Relaxed structures: Hg0.4375Zn0.5625S0.25Te0.75/MgS on Zn0.52Cd0.48Se(001)

Each layer is strained to the substrate's lattice, and an alloy is one quasirandom cell.

Bulk Hg0.4375Zn0.5625S0.25Te0.75, strained in its (001) plane (7 Hg, 4 S, 12 Te and 9 Zn atoms), relaxed in r2SCAN+rVV10:
32
Lattice="8.3043 0 0 0 8.3043 0 0 0 12.799" pbc="T T T"
Hg 4.177 4.004 0.496
Zn 4.013 0.089 0.714
Hg 8.257 4.253 0.743
Hg 0.135 8.2 0.945
S 2.284 8.208 2.327
Te 2.145 4.259 2.413
Te 6.075 8.267 2.371
Te 6.151 4.233 2.513
Hg 2.169 1.945 3.881
Zn 2.19 6.426 3.876
Zn 6.185 6.305 4.092
Hg 6.241 2.056 4.223
Te 0.082 6.384 5.495
Te 4.108 6.249 5.668
Te 0.16 1.956 5.816
Te 4.067 2.074 5.933
Hg 0.019 4.263 7.334
Zn 3.992 4.237 7.359
Zn 0.195 8.218 7.399
Zn 4.008 8.227 7.359
S 2.118 8.174 8.728
S 2.191 4.282 8.816
Te 6.228 8.295 8.769
Te 6.065 4.104 8.975
Zn 2.161 6.244 10.065
Hg 2.085 2.089 10.207
Zn 6.205 6.28 10.38
Zn 6 1.934 10.519
Te 0.11 6.285 11.686
Te 4.087 6.363 11.845
S 4.135 1.858 11.933
Te 8.219 2.019 11.902

A superlattice of the two layers (12 Hg, 24 Mg, 29 S, 19 Te and 12 Zn atoms), relaxed in r2SCAN:
96
Lattice="8.3043 0 0 0 8.3043 0 0 0 35.1587" pbc="T T T"
Hg 8.219 4.138 0.613
Hg 4.148 4.133 0.715
Zn 4.007 8.226 0.773
Hg 0.037 8.245 0.917
S 2.214 8.153 2.306
Te 2.01 4.271 2.439
Te 6.06 8.256 2.426
Te 6.231 4.232 2.544
Hg 2.222 1.906 3.814
Zn 2.137 6.43 3.905
Zn 6.212 6.299 4.124
Hg 6.266 2.051 4.252
Te 0.073 6.372 5.549
Te 4.099 6.24 5.635
Te 0.207 1.948 5.791
Te 4.062 2.077 5.903
Hg 0.017 4.221 7.345
Zn 3.991 4.239 7.334
Zn 4.009 8.224 7.323
Zn 0.188 8.232 7.402
S 2.127 8.175 8.695
Te 6.217 8.302 8.743
S 2.201 4.282 8.793
Te 6.054 4.113 8.956
Zn 2.165 6.251 10.034
Hg 2.116 2.084 10.167
Zn 6.199 6.295 10.366
Zn 6.011 1.941 10.492
Te 0.116 6.274 11.644
Te 8.239 2.018 11.841
Te 4.076 6.377 11.817
S 4.14 1.843 11.892
Hg 4.136 3.995 13.218
Zn 4.013 0.095 13.505
Hg 8.286 4.234 13.497
Hg 0.176 8.2 13.675
S 2.281 8.245 15.112
Te 6.114 8.277 15.094
Te 2.154 4.251 15.179
Te 6.136 4.265 15.187
Zn 2.173 6.437 16.624
Hg 2.169 1.972 16.713
Zn 6.192 6.306 16.795
Hg 6.303 2.102 16.874
Te 0.065 6.297 18.211
Te 4.13 6.282 18.352
Te 0.12 2.062 18.6
Te 4.172 2.066 18.644
Mg 0.042 4.294 20.125
Mg 4.145 4.259 20.204
Mg 0.016 8.205 20.206
Mg 4.163 8.232 20.272
S 2.072 4.226 21.517
S 6.265 4.225 21.463
S 2.072 8.26 21.549
S 6.26 8.261 21.534
Mg 6.249 2.107 22.747
Mg 2.074 2.098 22.768
Mg 2.079 6.233 22.907
Mg 6.246 6.222 22.879
S 0.003 2.088 24.077
S 4.166 2.088 24.055
S 0.002 6.234 24.174
S 4.169 6.235 24.159
Mg 0 0.035 25.422
Mg 4.158 0.038 25.42
Mg 0.002 4.133 25.424
Mg 4.156 4.131 25.418
S 2.076 0.016 26.719
S 6.232 0.016 26.722
S 2.078 4.142 26.703
S 6.231 4.141 26.705
Mg 2.062 2.088 28.034
Mg 6.236 2.086 28.03
Mg 2.063 6.221 28.008
Mg 6.234 6.222 28.003
S 4.151 2.09 29.294
S 8.298 2.098 29.334
S 4.151 6.207 29.287
S 8.297 6.201 29.325
Mg 4.156 4.146 30.616
Mg 4.145 8.3 30.559
Mg 8.293 8.301 30.6
Mg 8.284 4.148 30.689
S 2.083 0 31.85
S 6.202 0.003 31.857
S 2.099 4.132 31.939
S 6.185 4.128 31.985
Mg 2.099 2.033 33.214
Mg 2.098 6.247 33.174
Mg 6.188 6.269 33.205
Mg 6.177 2.008 33.256
S 0.003 1.982 34.449
S 0.002 6.275 34.384
S 4.128 6.367 34.523
S 4.115 1.887 34.598
